Relaxed structures from a DFT study of these cases:
- pseudomorphic Nb on monolayer MoS2
- Nb (Im-3m)

They can include metastable forms and reference structures, such as a clean host or a free molecule. Learned potentials proposed many of the starting structures, and made any amorphous part.

Whole layers (MoNbS2, net moment 1 μB), relaxed in r2SCAN+rVV10:
4
Lattice="3.1724 0 0 1.5862 2.7474 0 0 0 25.1" pbc="T T F"
S 1.586 0.916 1.882
Mo 0 0 3.389
S 1.586 0.916 5.239
Nb 3.172 1.832 6.907

Whole layers (MoNbS2), relaxed in r2SCAN+rVV10:
4
Lattice="3.1724 0 0 1.5862 2.7474 0 0 0 25.1" pbc="T T F"
S 1.586 0.916 1.982
Mo 0 0 3.529
S 1.586 0.916 5.139
Nb 1.586 0.916 7.567

Whole layers (MoNbS2), relaxed in r2SCAN+rVV10:
4
Lattice="3.1724 0 0 1.5862 2.7474 0 0 0 25.1" pbc="T T F"
S 1.389 0.802 2.043
Mo 4.561 2.633 3.578
S 1.387 0.801 5.26
Nb 4.56 2.633 6.776

Whole layers (MoNbS2), relaxed in PBEsol:
4
Lattice="3.1408 0 0 1.5704 2.72 0 0 0 24.85" pbc="T T F"
S 1.57 0.907 1.944
Mo 0 0 3.489
S 1.57 0.907 5.157
Nb 0 0 6.673

Whole layers (MoNbS2), relaxed in rev-vdW-DF2:
4
Lattice="3.1701 0 0 1.585 2.7454 0 0 0 25.0817" pbc="T T F"
S 1.585 0.915 1.962
Mo 0 0 3.513
S 1.585 0.915 5.204
Nb 0 0 6.739

Whole layers (MoNb2S2, net moment 0.5 μB), relaxed in r2SCAN+rVV10:
5
Lattice="3.1724 0 0 1.5862 2.7474 0 0 0 25.1" pbc="T T F"
S 1.586 0.916 1.935
Mo 0 0 3.477
S 1.586 0.916 5.107
Nb 0 0 6.908
Nb 1.586 0.916 8.886

Whole layers (MoNb2S2, net moment 2.1 μB), relaxed in r2SCAN+rVV10:
5
Lattice="3.1724 0 0 1.5862 2.7474 0 0 0 25.1" pbc="T T F"
S 1.586 0.916 1.935
Mo 0 0 3.481
S 1.586 0.916 5.109
Nb 0 0 6.819
Nb 3.172 1.832 8.968

Whole layers (MoNb2S2), relaxed in r2SCAN+rVV10:
5
Lattice="3.1724 0 0 1.5862 2.7474 0 0 0 25.1" pbc="T T F"
S 1.586 0.916 1.987
Mo 0 0 3.539
S 1.586 0.916 5.119
Nb 1.586 0.916 7.725
Nb 3.172 1.832 9.595

Whole layers (MoNb2S2, net moment 0.1 μB), relaxed in r2SCAN+rVV10:
5
Lattice="3.1724 0 0 1.5862 2.7474 0 0 0 25.1" pbc="T T F"
S 1.586 0.916 2.002
Mo 0 0 3.553
S 1.586 0.916 5.131
Nb 1.586 0.916 7.705
Nb 0 0 9.572

Whole layers (MoNb2S2, net moment 0.5 μB), relaxed in r2SCAN+rVV10:
5
Lattice="3.1724 0 0 1.5862 2.7474 0 0 0 25.1" pbc="T T F"
S 2.211 1.276 2.291
Mo 0.623 0.36 3.83
S 2.217 1.28 5.484
Nb 0.655 0.378 7.215
Nb 3.018 1.743 9.345

Whole layers (MoNb2S2, net moment 0.5 μB), relaxed in r2SCAN+rVV10:
5
Lattice="3.1724 0 0 1.5862 2.7474 0 0 0 25.1" pbc="T T F"
S 1.586 0.916 1.911
Mo 0 0 3.44
S 1.586 0.916 5.136
Nb 3.172 1.832 7.057
Nb 0 0 8.961

Whole layers (MoNb2S2, net moment 0.4 μB), relaxed in r2SCAN+rVV10:
5
Lattice="3.1724 0 0 1.5862 2.7474 0 0 0 25.1" pbc="T T F"
S 1.586 0.916 1.908
Mo 0 0 3.441
S 1.586 0.916 5.123
Nb 3.172 1.832 7.062
Nb 1.586 0.916 8.971

Whole layers (MoNb2S2, net moment 0.2 μB), relaxed in r2SCAN+rVV10:
5
Lattice="3.1724 0 0 1.5862 2.7474 0 0 0 25.1" pbc="T T F"
S 1.616 0.933 1.937
Mo 0.031 0.018 3.464
S 1.602 0.925 5.173
Nb 3.135 1.81 7.048
Nb 0.754 0.435 9.082

Whole layers (MoNb2S2), relaxed in PBEsol:
5
Lattice="3.1408 0 0 1.5704 2.72 0 0 0 24.85" pbc="T T F"
S 1.562 0.902 1.921
Mo 4.703 2.715 3.467
S 1.571 0.907 5.114
Nb 0.02 0.011 6.83
Nb 2.352 1.358 8.954

Whole layers (MoNb2S2), relaxed in rev-vdW-DF2:
5
Lattice="3.1701 0 0 1.585 2.7454 0 0 0 25.0817" pbc="T T F"
S 1.575 0.909 1.94
Mo 4.744 2.739 3.493
S 1.583 0.914 5.159
Nb 0.021 0.012 6.903
Nb 2.379 1.374 9.025

Whole layers (MoNb3S2, net moment 0.4 μB), relaxed in r2SCAN+rVV10:
6
Lattice="3.1724 0 0 1.5862 2.7474 0 0 0 25.1" pbc="T T F"
S 1.586 0.916 1.952
Mo 0 0 3.493
S 1.586 0.916 5.139
Nb 0 0 6.811
Nb 1.586 0.916 9.007
Nb 3.172 1.832 10.977

Whole layers (MoNb3S2, net moment 0.8 μB), relaxed in r2SCAN+rVV10:
6
Lattice="3.1724 0 0 1.5862 2.7474 0 0 0 25.1" pbc="T T F"
S 1.586 0.916 1.942
Mo 0 0 3.482
S 1.586 0.916 5.139
Nb 0 0 6.8
Nb 1.586 0.916 9.034
Nb 0 0 10.983

Whole layers (MoNb3S2, net moment 0.9 μB), relaxed in r2SCAN+rVV10:
6
Lattice="3.1724 0 0 1.5862 2.7474 0 0 0 25.1" pbc="T T F"
S 1.586 0.916 1.946
Mo 0 0 3.489
S 1.586 0.916 5.139
Nb 0 0 6.816
Nb 3.172 1.832 9.053
Nb 0 0 11.018

Whole layers (MoNb3S2, net moment 0.3 μB), relaxed in r2SCAN+rVV10:
6
Lattice="3.1724 0 0 1.5862 2.7474 0 0 0 25.1" pbc="T T F"
S 1.586 0.428 1.929
Mo 1.586 2.262 3.467
S 1.586 0.437 5.13
Nb 1.586 2.263 6.786
Nb 3.172 2.323 9.045
Nb 1.586 2.361 11.104

Whole layers (MoNb3S2, net moment 0.3 μB), relaxed in r2SCAN+rVV10:
6
Lattice="3.1724 0 0 1.5862 2.7474 0 0 0 25.1" pbc="T T F"
S 1.877 1.084 1.963
Mo 0.288 0.166 3.501
S 1.869 1.079 5.163
Nb 0.287 0.166 6.819
Nb 2.614 1.51 9.079
Nb 0.203 0.117 11.137

Whole layers (MoNb3S2, net moment 0.3 μB), relaxed in r2SCAN+rVV10:
6
Lattice="3.1724 0 0 1.5862 2.7474 0 0 0 25.1" pbc="T T F"
S 1.556 0.895 1.924
Mo 4.729 2.724 3.441
S 1.563 0.845 5.206
Nb 3.172 1.757 6.958
Nb 0.869 0.559 9.234
Nb 2.348 0.524 11.402

Whole layers (MoNb3S2, net moment 1.3 μB), relaxed in r2SCAN+rVV10:
6
Lattice="3.1724 0 0 1.5862 2.7474 0 0 0 25.1" pbc="T T F"
S 1.586 0.916 1.964
Mo 0 0 3.517
S 1.586 0.916 5.104
Nb 1.586 0.916 7.645
Nb 0 0 9.738
Nb 1.586 0.916 11.749

Whole layers (MoNb3S2, net moment 1.4 μB), relaxed in r2SCAN+rVV10:
6
Lattice="3.1724 0 0 1.5862 2.7474 0 0 0 25.1" pbc="T T F"
S 1.586 0.916 1.97
Mo 0 0 3.522
S 1.586 0.916 5.111
Nb 1.586 0.916 7.658
Nb 0 0 9.729
Nb 3.172 1.832 11.727

Whole layers (MoNb3S2, net moment 1.1 μB), relaxed in r2SCAN+rVV10:
6
Lattice="3.1724 0 0 1.5862 2.7474 0 0 0 25.1" pbc="T T F"
S 1.586 0.916 1.88
Mo 0 0 3.397
S 1.586 0.916 5.172
Nb 3.172 1.832 6.946
Nb 1.586 0.916 9.142
Nb 3.172 1.832 11.118

Whole layers (MoNb3S2, net moment 0.7 μB), relaxed in r2SCAN+rVV10:
6
Lattice="3.1724 0 0 1.5862 2.7474 0 0 0 25.1" pbc="T T F"
S 1.586 0.916 1.907
Mo 0 0 3.427
S 1.586 0.916 5.173
Nb 3.172 1.832 6.953
Nb 1.586 0.916 9.101
Nb 0 0 11.094

Whole layers (MoNb3S2, net moment 1.7 μB), relaxed in r2SCAN+rVV10:
6
Lattice="3.1724 0 0 1.5862 2.7474 0 0 0 25.1" pbc="T T F"
S 1.586 0.916 1.964
Mo 0 0 3.516
S 1.586 0.916 5.106
Nb 1.586 0.916 7.665
Nb 3.172 1.832 9.748
Nb 0 0 11.74

Whole layers (MoNb3S2, net moment 0.1 μB), relaxed in r2SCAN+rVV10:
6
Lattice="3.1724 0 0 1.5862 2.7474 0 0 0 25.1" pbc="T T F"
S 1.586 0.916 1.951
Mo 0 0 3.503
S 1.586 0.916 5.094
Nb 1.586 0.916 7.644
Nb 3.172 1.832 9.767
Nb 1.586 0.916 11.781

Whole layers (MoNb3S2, net moment 1 μB), relaxed in r2SCAN+rVV10:
6
Lattice="3.1724 0 0 1.5862 2.7474 0 0 0 25.1" pbc="T T F"
S 1.266 0.731 1.961
Mo 4.438 2.562 3.513
S 1.262 0.729 5.105
Nb 1.385 0.8 7.651
Nb 3.754 2.167 9.817
Nb 1.378 0.796 11.893

Whole layers (MoNb3S2, net moment 1.4 μB), relaxed in r2SCAN+rVV10:
6
Lattice="3.1724 0 0 1.5862 2.7474 0 0 0 25.1" pbc="T T F"
S 1.586 0.916 1.893
Mo 0 0 3.407
S 1.586 0.916 5.19
Nb 3.172 1.832 6.972
Nb 0 0 9.092
Nb 1.586 0.916 11.091

Whole layers (MoNb3S2, net moment 1 μB), relaxed in r2SCAN+rVV10:
6
Lattice="3.1724 0 0 1.5862 2.7474 0 0 0 25.1" pbc="T T F"
S 1.586 0.916 1.874
Mo 0 0 3.386
S 1.586 0.916 5.179
Nb 3.172 1.832 6.952
Nb 0 0 9.128
Nb 3.172 1.832 11.126

Whole layers (MoNb3S2, net moment 0.3 μB), relaxed in r2SCAN+rVV10:
6
Lattice="3.1724 0 0 1.5862 2.7474 0 0 0 25.1" pbc="T T F"
S 1.295 0.748 1.895
Mo 4.468 2.58 3.414
S 1.313 0.758 5.175
Nb 2.905 1.677 6.953
Nb 0.547 0.316 9.161
Nb 2.954 1.706 11.247

Whole layers (MoNb3S2), relaxed in PBEsol:
6
Lattice="3.1408 0 0 1.5704 2.72 0 0 0 24.85" pbc="T T F"
S 1.471 0.849 1.926
Mo 4.609 2.661 3.472
S 1.462 0.844 5.124
Nb 4.605 2.659 6.769
Nb 2.19 1.264 9.028
Nb 4.513 2.606 11.068

Whole layers (MoNb3S2), relaxed in rev-vdW-DF2:
6
Lattice="3.1701 0 0 1.585 2.7454 0 0 0 25.0817" pbc="T T F"
S 1.484 0.857 1.948
Mo 4.651 2.685 3.501
S 1.475 0.852 5.172
Nb 4.649 2.684 6.839
Nb 2.211 1.276 9.102
Nb 4.554 2.629 11.157
